Relaxed surfaces of MgSnZn (P63mc)

Miller indices refer to the conventional cell with roughly a = 4.5 Å, c = 7.4 Å. A slab's termination, or an adsorbate's site, needn't be the most stable one. Unless it was free, the lattice is the bulk crystal's, which may come from another functional.

A (10-12) slab (8 Mg, 8 Sn and 8 Zn atoms), relaxed in RPBE with the first 12 atoms held:
24
Lattice="4.5897 0 0 0 10.9111 0 0 0 24.0283" pbc="T T F"
Zn 0 10.319 9.883
Sn 2.295 5.458 10.516
Mg 2.295 2.129 10.843
Zn 0 3.898 10.79
Mg 0 7.585 10.843
Sn 2.295 9.949 11.423
Zn 2.295 7.423 12.605
Sn 0 2.562 13.238
Zn 2.295 1.002 13.513
Mg 2.295 4.689 13.565
Mg 0 10.144 13.565
Sn 0 7.053 14.146
Sn 0 8.478 7.437
Zn 2.295 3.558 7.903
Mg 0 5.443 8.174
Mg 2.295 10.616 8.239
Sn 0 1.962 8.508
Zn 2.295 7.538 8.645
Zn 0 4.538 15.332
Sn 2.295 10.74 16.118
Zn 0 9.14 16.249
Mg 0 1.905 16.295
Mg 2.295 7.302 16.306
Sn 2.295 4.339 16.901

A (10-12) slab (8 Mg, 8 Sn and 8 Zn atoms), relaxed in RPBE with the first 12 atoms held:
24
Lattice="4.5897 0 0 0 10.9111 0 0 0 24.0283" pbc="T T F"
Sn 0 8.478 6.187
Zn 2.295 3.558 6.653
Mg 0 5.443 6.924
Mg 2.295 10.616 6.989
Sn 0 1.962 7.258
Zn 2.295 7.538 7.395
Zn 0 10.319 8.633
Sn 2.295 5.458 9.266
Zn 0 3.898 9.54
Mg 2.295 2.129 9.593
Mg 0 7.585 9.593
Sn 2.295 9.949 10.173
Zn 2.295 7.435 11.392
Sn 0 2.62 11.96
Zn 2.295 1.016 12.348
Mg 0 10.238 12.279
Mg 2.295 4.718 12.524
Sn 0 7.152 12.923
Zn 0 4.642 14.202
Sn 2.295 10.779 14.933
Mg 0 1.954 15.015
Zn 0 9.195 14.976
Mg 2.295 7.282 15.077
Sn 2.295 4.329 15.78

A (10-12) slab with H added as an adsorbate (1 H, 16 Mg, 16 Sn and 16 Zn atoms), relaxed in RPBE with the first 24 atoms held:
49
Lattice="9.1795 0 0 0 10.9111 0 0 0 24.0283" pbc="T T F"
Sn 0 8.478 6.187
Sn 4.59 8.478 6.187
Zn 2.295 3.558 6.653
Zn 6.885 3.558 6.653
Mg 0 5.443 6.924
Mg 4.59 5.443 6.924
Mg 2.295 10.616 6.989
Mg 6.885 10.616 6.989
Sn 0 1.962 7.258
Sn 4.59 1.962 7.258
Zn 2.295 7.538 7.395
Zn 6.885 7.538 7.395
Zn 0 10.319 8.633
Zn 4.59 10.319 8.633
Sn 2.295 5.458 9.266
Sn 6.885 5.458 9.266
Zn 0 3.898 9.54
Zn 4.59 3.898 9.54
Mg 2.295 2.129 9.593
Mg 6.885 2.129 9.593
Mg 0 7.585 9.593
Mg 4.59 7.585 9.593
Sn 2.295 9.949 10.173
Sn 6.885 9.949 10.173
Zn 2.457 7.514 11.451
Zn 6.71 7.507 11.453
Sn 4.586 2.523 11.974
Sn 0.015 2.603 12.06
Zn 2.298 0.907 12.266
Zn 6.885 0.929 12.259
Mg 4.595 10.067 12.277
Mg 2.34 4.835 12.362
Mg 6.853 4.827 12.375
Sn 9.175 6.988 12.562
Mg 9.174 10.103 12.58
Sn 4.576 6.895 13.34
Zn 4.611 4.157 14.212
Zn 0.019 4.794 14.378
Mg 7.228 2.645 14.626
Mg 2.01 2.666 14.597
Mg 1.75 7.874 14.801
Mg 7.372 7.867 14.785
Sn 2.432 10.813 14.924
Sn 6.676 10.805 14.893
Zn 4.549 9.135 14.983
Zn 9.143 9.924 15.466
Sn 2.571 5.246 15.796
Sn 6.657 5.221 15.801
H 9.151 8.254 15.936

A (10-12) slab with H added as an adsorbate (1 H, 16 Mg, 16 Sn and 16 Zn atoms), relaxed in RPBE with the first 24 atoms held:
49
Lattice="9.1795 0 0 0 10.9111 0 0 0 24.0283" pbc="T T F"
Sn 0 8.478 6.187
Sn 4.59 8.478 6.187
Zn 2.295 3.558 6.653
Zn 6.885 3.558 6.653
Mg 0 5.443 6.924
Mg 4.59 5.443 6.924
Mg 2.295 10.616 6.989
Mg 6.885 10.616 6.989
Sn 0 1.962 7.258
Sn 4.59 1.962 7.258
Zn 2.295 7.538 7.395
Zn 6.885 7.538 7.395
Zn 0 10.319 8.633
Zn 4.59 10.319 8.633
Sn 2.295 5.458 9.266
Sn 6.885 5.458 9.266
Zn 0 3.898 9.54
Zn 4.59 3.898 9.54
Mg 2.295 2.129 9.593
Mg 6.885 2.129 9.593
Mg 0 7.585 9.593
Mg 4.59 7.585 9.593
Sn 2.295 9.949 10.173
Sn 6.885 9.949 10.173
Zn 2.363 7.463 11.417
Zn 6.816 7.463 11.417
Sn 0 2.537 11.938
Sn 4.59 2.547 11.94
Mg 4.59 10.187 12.248
Zn 2.289 0.995 12.317
Zn 6.89 0.995 12.317
Mg 2.267 4.694 12.352
Mg 6.912 4.694 12.352
Mg 0 10.125 12.486
Sn 0 7.044 12.77
Sn 4.59 7.074 13.095
Zn 4.59 4.501 13.966
Zn 0 4.573 14.097
Sn 2.463 0.028 14.934
Sn 6.717 0.028 14.934
Mg 0 1.956 14.96
Zn 4.59 9.143 14.966
Mg 1.906 7.777 15.062
Mg 7.274 7.777 15.062
Mg 4.59 2.114 15.18
Zn 0 9.943 15.476
Sn 2.346 4.807 15.582
Sn 6.834 4.807 15.582
H 0 8.38 16.111

A (10-12) slab with CO added as an adsorbate (1 C, 16 Mg, 1 O, 16 Sn and 16 Zn atoms), relaxed in RPBE with the first 24 atoms held:
50
Lattice="9.1795 0 0 0 10.9111 0 0 0 24.0283" pbc="T T F"
Sn 0 8.478 6.187
Sn 4.59 8.478 6.187
Zn 2.295 3.558 6.653
Zn 6.885 3.558 6.653
Mg 0 5.443 6.924
Mg 4.59 5.443 6.924
Mg 2.295 10.616 6.989
Mg 6.885 10.616 6.989
Sn 0 1.962 7.258
Sn 4.59 1.962 7.258
Zn 2.295 7.538 7.395
Zn 6.885 7.538 7.395
Zn 0 10.319 8.633
Zn 4.59 10.319 8.633
Sn 2.295 5.458 9.266
Sn 6.885 5.458 9.266
Zn 0 3.898 9.54
Zn 4.59 3.898 9.54
Mg 2.295 2.129 9.593
Mg 6.885 2.129 9.593
Mg 0 7.585 9.593
Mg 4.59 7.585 9.593
Sn 2.295 9.949 10.173
Sn 6.885 9.949 10.173
Zn 2.377 7.444 11.436
Zn 7.05 7.507 11.446
Sn 4.532 2.504 12.02
Sn 8.993 2.535 12.048
Mg 6.743 4.737 12.175
Mg 9.158 10.156 12.176
Zn 2.204 1.025 12.331
Mg 2.098 4.584 12.328
Mg 4.411 9.97 12.331
Zn 6.752 0.776 12.372
Sn 4.749 6.875 12.872
Sn 0.207 7.006 13.066
Zn 4.184 4.29 14.206
Zn 8.707 4.569 14.221
Mg 6.942 8.21 14.441
Mg 6.546 2.692 14.53
Zn 0.535 9.149 14.843
Sn 2.606 0.05 14.928
Mg 3.002 7.943 14.91
Sn 7.786 0.141 15.064
Mg 0.923 2.391 15.231
Zn 5.191 10.415 15.16
Sn 1.96 5.233 15.53
Sn 6.36 5.465 15.544
C 0.666 2.581 17.508
O 0.585 2.684 18.648
